Relaxed structures: Ni5GeS2

Sheets with different numbers of (001) layers were taken from layered Ni5GeS2, stacked as in the bulk. Indices refer to the conventional cell of the ordered crystal (I4/mmm). Each sheet stands free in vacuum, and its atoms and in-plane lattice relaxed.

Ni5GeS2 (I4/mmm), relaxed in rVV10 (our DFT code):
{"group": "I4/mmm", "cell": {"a": 3.603, "c": 17.314}, "sites": [["Ge", "2b", 0, 0, 0.5], ["Ni", "2a", 0, 0, 0], ["Ni", "8g", 0, 0.5, 0.1051], ["S", "4e", 0, 0, 0.1803]]}

Ni5GeS2 (I4/mmm), relaxed in LDA (SIESTA):
{"group": "I4/mmm", "cell": {"a": 3.495, "c": 16.585}, "sites": [["Ge", "2b", 0, 0, 0.5], ["Ni", "2a", 0, 0, 0], ["Ni", "8g", 0, 0.5, 0.1066], ["S", "4e", 0, 0, 0.1851]]}

A sheet of Ni5GeS2 (I4/mmm), 1 layer, relaxed in r2SCAN+rVV10 (our DFT code):
8
Lattice="3.5269 0 0 0 3.5269 0 0 0 19.2426" pbc="T T F"
S 0 0 6.554
Ni 1.763 0 7.85
Ni 0 1.763 7.85
Ni 0 0 9.621
Ge 1.763 1.763 9.621
Ni 1.763 0 11.392
Ni 0 1.763 11.392
S 0 0 12.689

A sheet of Ni5GeS2 (I4/mmm), 1 layer, relaxed in rVV10 (our DFT code):
8
Lattice="3.5991 0 0 0 3.5991 0 0 0 19.2426" pbc="T T F"
S 0 0 6.493
Ni 1.8 0 7.798
Ni 0 1.8 7.798
Ni 0 0 9.621
Ge 1.8 1.8 9.621
Ni 1.8 0 11.445
Ni 0 1.8 11.445
S 0 0 12.75

A sheet of Ni5GeS2 (I4/mmm), 1 layer, relaxed in LDA (SIESTA):
8
Lattice="3.4958 0 0 0 3.4958 0 0 0 19.2426" pbc="T T F"
S 0 0 6.558
Ni 1.748 0 7.857
Ni 0 1.748 7.857
Ni 0 0 9.621
Ge 1.748 1.748 9.621
Ni 1.748 0 11.386
Ni 0 1.748 11.386
S 0 0 12.685

A sheet of Ni5GeS2 (I4/mmm), 2 layers, relaxed in r2SCAN+rVV10 (our DFT code):
16
Lattice="3.53 0 0 0 3.53 0 0 0 27.8987" pbc="T T F"
S 0 0 6.607
Ni 1.765 0 7.901
Ni 0 1.765 7.901
Ni 0 0 9.67
Ge 1.765 1.765 9.671
Ni 1.765 0 11.439
Ni 0 1.765 11.439
S 0 0 12.73
S 1.765 1.765 15.169
Ni 1.765 0 16.459
Ni 0 1.765 16.459
Ge 0 0 18.228
Ni 1.765 1.765 18.229
Ni 1.765 0 19.998
Ni 0 1.765 19.998
S 1.765 1.765 21.292

A sheet of Ni5GeS2 (I4/mmm), 2 layers, relaxed in rVV10 (our DFT code):
16
Lattice="3.6016 0 0 0 3.6016 0 0 0 27.8987" pbc="T T F"
S 0 0 6.49
Ni 1.801 0 7.794
Ni 0 1.801 7.794
Ni 0 0 9.615
Ge 1.801 1.801 9.617
Ni 1.801 0 11.435
Ni 0 1.801 11.435
S 0 0 12.737
S 1.801 1.801 15.161
Ni 1.801 0 16.463
Ni 0 1.801 16.463
Ge 0 0 18.282
Ni 1.801 1.801 18.284
Ni 1.801 0 20.105
Ni 0 1.801 20.105
S 1.801 1.801 21.408

A sheet of Ni5GeS2 (I4/mmm), 2 layers, relaxed in LDA (SIESTA):
16
Lattice="3.4959 0 0 0 3.4959 0 0 0 27.8987" pbc="T T F"
S 0 0 6.747
Ni 1.748 0 8.045
Ni 0 1.748 8.045
Ni 0 0 9.809
Ge 1.748 1.748 9.813
Ni 1.748 0 11.577
Ni 0 1.748 11.577
S 0 0 12.877
S 1.748 1.748 15.022
Ni 1.748 0 16.322
Ni 0 1.748 16.322
Ge 0 0 18.086
Ni 1.748 1.748 18.089
Ni 1.748 0 19.853
Ni 0 1.748 19.853
S 1.748 1.748 21.152
